Relaxed point defects in YAl3C3 (P63/mmc)

Each is one defect in a periodic cell, named by the atoms that it adds and removes. Nearby atoms may have rearranged, and its site needn't be the most stable one. Unless it was free, the lattice is the bulk crystal's, which may come from another functional.

One interstitial He atom (Al42C42HeY14), relaxed in r2SCAN with the lattice free:
99
Lattice="6.8511 5.9332 0 1.7128 -8.8998 0 0 0 -17.2819" pbc="T T T"
Y 3.423 -5.926 -17.265
Y 1.72 -2.968 -17.265
Y 5.133 -2.972 -17.265
C 1.707 -6.93 -15.757
C 6.861 -3.957 -15.757
C 1.709 -0.98 -15.757
C 3.426 -3.955 -15.564
C 5.129 -0.979 -15.648
C 3.439 1.981 -15.648
C 6.847 1.965 -15.648
Al 1.686 -5.009 -14.963
Al 5.208 -4.936 -14.963
Al 6.84 -1.971 -14.964
Al 3.383 -1.922 -14.963
Al 1.724 0.995 -14.964
Al 5.138 0.989 -14.967
Al 6.851 3.943 -14.964
He 0 0 -14.193
Al 3.426 -3.955 -13.2
C 1.716 -4.938 -12.96
C 5.131 -4.945 -12.96
C 3.429 -1.984 -12.96
C 6.842 -1.97 -12.952
Al 5.133 -0.988 -13.019
C 1.724 0.993 -12.952
C 5.138 0.989 -12.956
Al 3.429 1.982 -13.019
Al 6.853 1.973 -13.019
C 6.849 3.944 -12.952
Al 1.715 -6.903 -12.724
Al 6.833 -3.963 -12.724
Al 1.728 -1 -12.724
Al 5.068 -4.958 -10.958
Al 1.736 -4.876 -10.958
Al 3.473 -2.032 -10.958
Al 6.802 -1.947 -10.952
Al 1.764 1.016 -10.952
Al 5.138 0.989 -10.957
Al 6.849 3.898 -10.952
C 1.718 -6.904 -10.353
C 6.833 -3.96 -10.353
C 1.726 -1.003 -10.353
C 3.426 -3.955 -10.158
C 5.133 -0.991 -10.214
C 3.426 1.983 -10.214
C 6.856 1.974 -10.214
Y 0 0 -8.679
Y 3.425 -5.939 -8.614
Y 1.708 -2.963 -8.614
Y 5.144 -2.964 -8.614
Y 3.433 -0.006 -8.634
Y 6.853 0.009 -8.634
Y 5.129 2.964 -8.634
C 6.869 -1.98 -7.098
C 1.702 0.975 -7.098
C 5.138 0.989 -7.095
C 6.844 3.972 -7.098
C 5.147 -4.951 -6.949
C 1.703 -4.949 -6.949
C 3.427 -1.967 -6.949
Al 1.713 -6.985 -6.313
Al 3.426 -3.955 -6.333
Al 6.906 -3.924 -6.313
Al 1.658 -0.957 -6.313
Al 5.194 -0.957 -6.311
Al 3.425 1.914 -6.311
Al 6.796 2.01 -6.311
Al 1.71 -4.946 -4.51
Al 5.142 -4.946 -4.51
Al 3.425 -1.974 -4.51
C 1.712 -6.923 -4.319
C 3.426 -3.955 -4.333
C 6.852 -3.956 -4.319
C 1.712 -0.988 -4.319
C 5.138 -0.989 -4.322
C 3.426 1.977 -4.322
C 6.851 1.978 -4.322
Al 6.85 -1.978 -4.137
Al 1.713 0.989 -4.137
Al 5.138 0.989 -4.129
Al 6.851 3.955 -4.137
Al 1.715 -6.861 -2.32
Al 3.426 -3.955 -2.339
Al 6.797 -3.984 -2.32
Al 1.764 -1.021 -2.32
Al 5.084 -1.023 -2.321
Al 6.908 1.948 -2.321
Al 3.423 2.042 -2.321
C 6.837 -1.976 -1.698
C 1.721 1 -1.698
C 5.138 0.989 -1.706
C 6.857 3.942 -1.698
C 1.724 -4.938 -1.548
C 5.127 -4.938 -1.548
C 3.425 -1.99 -1.548
Y 0 0 -0.034
Y 3.42 0.002 -0.007
Y 6.852 -0.006 -0.007
Y 5.143 2.97 -0.007

One interstitial H atom (Al54C54HY18, charge +1), loosely relaxed in r2SCAN:
127
Lattice="10.2621 0 0 5.1311 8.8872 0 0 0 17.2751" pbc="T T T"
Y 3.424 0 -0.001
Y 5.13 2.964 0.003
Y 3.419 5.921 0.005
Y 6.845 5.922 0.01
Y 10.264 5.924 0.001
H 10.268 1.981 0.569
C 3.424 1.98 1.611
C 6.848 1.981 1.61
C 5.136 4.942 1.615
C 8.555 4.94 1.606
C 11.978 4.94 1.612
C 6.844 7.903 1.604
C 10.267 7.904 1.621
C 13.691 7.904 1.608
C 10.267 1.979 1.683
Al 1.742 0.975 2.334
Al 5.136 0.992 2.318
Al 8.528 0.975 2.333
Al 3.425 3.953 2.324
Al 6.845 3.954 2.323
Al 10.267 3.986 2.335
Al 5.135 6.916 2.324
Al 8.556 6.916 2.32
Al 11.978 6.916 2.319
C 1.713 0.998 4.322
C 5.14 0.996 4.317
C 8.566 0.998 4.321
Al 3.429 1.983 4.326
Al 6.847 1.983 4.325
C 3.43 3.957 4.321
C 6.85 3.957 4.32
C 10.271 3.95 4.323
Al 5.138 4.943 4.323
Al 8.555 4.943 4.334
Al 11.982 4.943 4.328
C 5.14 6.919 4.321
C 8.56 6.919 4.319
C 11.982 6.919 4.318
Al 6.846 7.903 4.334
Al 10.269 7.906 4.307
Al 13.691 7.903 4.327
Al 10.268 1.98 4.577
Al 1.751 0.972 6.329
Al 5.136 0.986 6.317
Al 8.521 0.971 6.328
Al 3.427 3.954 6.319
Al 6.843 3.954 6.318
Al 10.267 3.995 6.331
Al 5.134 6.913 6.318
Al 8.563 6.92 6.318
Al 11.972 6.919 6.318
C 10.267 1.979 6.936
C 3.431 1.977 7.024
C 6.842 1.978 7.023
C 5.136 4.941 7.022
C 8.555 4.946 7.022
C 11.979 4.947 7.025
C 6.849 7.9 7.021
C 10.267 7.905 7.026
C 13.684 7.901 7.022
Y 1.718 2.966 8.638
Y 5.132 2.966 8.636
Y 8.543 2.967 8.634
Y 3.425 5.925 8.635
Y 6.838 5.924 8.633
Y 10.261 5.937 8.644
Y 5.131 8.877 8.633
Y 8.561 8.881 8.644
Y 11.964 8.882 8.642
C 8.548 0.984 10.249
C 1.702 0.984 10.251
C 5.126 0.983 10.257
C 3.414 3.944 10.252
C 6.837 3.944 10.251
C 10.257 3.943 10.25
C 5.126 6.909 10.252
C 8.545 6.907 10.258
C 11.968 6.907 10.257
Al 3.418 1.971 10.95
Al 6.836 1.972 10.951
Al 10.255 1.969 10.951
Al 5.127 4.934 10.952
Al 8.545 4.933 10.952
Al 11.969 4.934 10.951
Al 6.835 7.893 10.952
Al 10.257 7.895 10.958
Al 13.679 7.894 10.952
Al 1.701 0.983 12.922
Al 5.124 0.979 12.938
Al 8.547 0.983 12.93
C 3.41 1.966 12.95
C 6.834 1.966 12.95
Al 3.413 3.943 12.934
Al 6.836 3.943 12.937
Al 10.255 3.941 12.921
Al 5.124 6.908 12.94
Al 8.546 6.907 12.939
Al 11.964 6.908 12.938
C 10.253 1.967 12.955
C 5.122 4.93 12.953
C 8.544 4.928 12.952
C 11.962 4.928 12.951
C 6.832 7.894 12.952
C 10.253 7.892 12.953
C 13.674 7.894 12.951
Al 3.425 1.959 14.943
Al 6.828 1.96 14.943
Al 8.55 4.945 14.946
Al 11.964 4.947 14.944
Al 6.849 7.893 14.946
Al 13.665 7.893 14.945
Al 10.258 1.971 14.958
Al 5.128 4.934 14.951
Al 10.257 7.895 14.953
C 1.702 0.986 15.68
C 5.125 0.983 15.654
C 8.547 0.984 15.674
C 3.418 3.945 15.662
C 6.833 3.944 15.662
C 10.257 3.94 15.681
C 5.124 6.905 15.663
C 8.546 6.907 15.657
C 11.967 6.908 15.655
Y 1.785 3.008 17.211
Y 8.482 3.006 17.216
Y 5.132 8.81 17.218
Y 11.968 8.886 17.273

One interstitial H atom (Al54C54HY18, charge -1), loosely relaxed in r2SCAN:
127
Lattice="10.2621 0 0 5.1311 8.8872 0 0 0 17.2751" pbc="T T T"
Y 0.038 0.023 0.012
Y 3.385 0.022 0.004
Y 5.135 2.963 0.017
Y 8.55 2.963 0.016
Y 6.844 5.919 0.011
H 1.709 0.983 0.494
C 6.846 1.979 1.608
C 5.136 4.941 1.592
C 8.558 4.942 1.558
C 11.975 4.942 1.651
C 10.271 7.898 1.666
C 13.678 7.898 1.662
C 3.483 2.011 1.754
C 10.204 2.01 1.774
C 6.841 7.826 1.774
Al 1.714 0.985 2.26
Al 5.179 0.994 2.322
Al 8.511 0.995 2.321
Al 3.45 3.995 2.324
Al 6.854 3.963 2.338
Al 10.232 4 2.328
Al 5.115 6.87 2.323
Al 8.575 6.86 2.327
Al 11.979 6.909 2.312
Al 3.425 1.977 4.103
Al 10.266 1.98 4.086
Al 6.847 7.902 4.09
Al 10.267 7.904 4.226
Al 13.689 7.903 4.233
C 1.717 0.993 4.299
C 5.141 0.993 4.326
C 8.557 0.99 4.326
C 3.43 3.957 4.328
C 6.852 3.958 4.334
C 10.269 3.958 4.328
Al 11.978 4.939 4.259
C 5.135 6.916 4.328
C 8.562 6.916 4.328
C 11.98 6.918 4.32
Al 6.848 1.977 4.371
Al 5.135 4.943 4.417
Al 8.563 4.945 4.499
Al 1.714 0.991 6.29
Al 5.103 0.99 6.313
Al 8.592 0.989 6.312
Al 3.407 3.92 6.316
Al 6.836 3.939 6.337
Al 10.299 3.911 6.316
Al 11.975 6.917 6.31
Al 5.151 6.952 6.314
Al 8.541 6.968 6.315
C 6.847 1.973 7.017
C 5.135 4.942 7.004
C 8.559 4.943 6.967
C 3.426 1.978 7.094
C 10.272 1.976 7.098
C 11.981 4.934 7.053
C 6.847 7.912 7.096
C 10.266 7.911 7.063
C 13.692 7.908 7.061
Y 0.002 0 8.637
Y 3.413 0.002 8.635
Y 1.71 2.946 8.635
Y 8.552 2.948 8.634
Y 5.13 2.95 8.633
Y 6.838 5.938 8.639
Y 10.259 5.927 8.617
Y 13.679 5.929 8.615
Y 11.973 8.883 8.613
C 1.708 0.984 10.181
C 6.841 3.951 10.175
C 11.968 6.905 10.165
C 5.131 0.986 10.341
C 8.547 0.987 10.339
C 3.422 3.95 10.318
C 10.254 3.953 10.304
C 5.126 6.905 10.332
C 8.553 6.903 10.316
Al 3.364 1.948 10.958
Al 6.837 2.032 10.955
Al 10.314 1.952 10.959
Al 5.173 4.903 10.958
Al 8.509 4.908 10.959
Al 11.965 4.987 10.954
Al 10.308 7.86 10.955
Al 13.626 7.865 10.953
Al 6.843 7.955 10.961
Al 5.128 0.984 12.752
Al 8.547 0.984 12.755
Al 3.419 3.946 12.792
Al 10.257 3.945 12.821
Al 5.128 6.907 12.767
Al 8.547 6.907 12.802
C 3.424 1.974 12.945
C 10.248 1.972 12.943
C 6.834 7.885 12.944
C 6.835 1.969 12.957
C 5.127 4.931 12.96
C 8.544 4.931 12.961
C 11.967 4.933 12.955
C 10.258 7.894 12.957
C 13.676 7.893 12.957
Al 1.708 0.985 13.225
Al 6.837 3.944 13.189
Al 11.969 6.909 13.203
Al 3.475 2 14.935
Al 10.201 1.997 14.936
Al 6.834 7.831 14.937
Al 6.838 1.912 14.954
Al 11.973 4.865 14.952
Al 5.084 4.964 14.957
Al 8.592 4.963 14.958
Al 10.199 7.938 14.952
Al 13.742 7.934 14.952
C 1.708 0.984 15.403
C 6.839 3.943 15.57
C 11.968 6.907 15.564
C 5.124 0.985 15.738
C 8.552 0.985 15.738
C 3.418 3.944 15.725
C 10.26 3.939 15.712
C 5.131 6.912 15.734
C 8.542 6.915 15.719
Y 6.844 0.003 17.259
Y 1.711 2.916 17.273
Y 3.425 5.927 17.264
Y 10.263 5.927 17.265
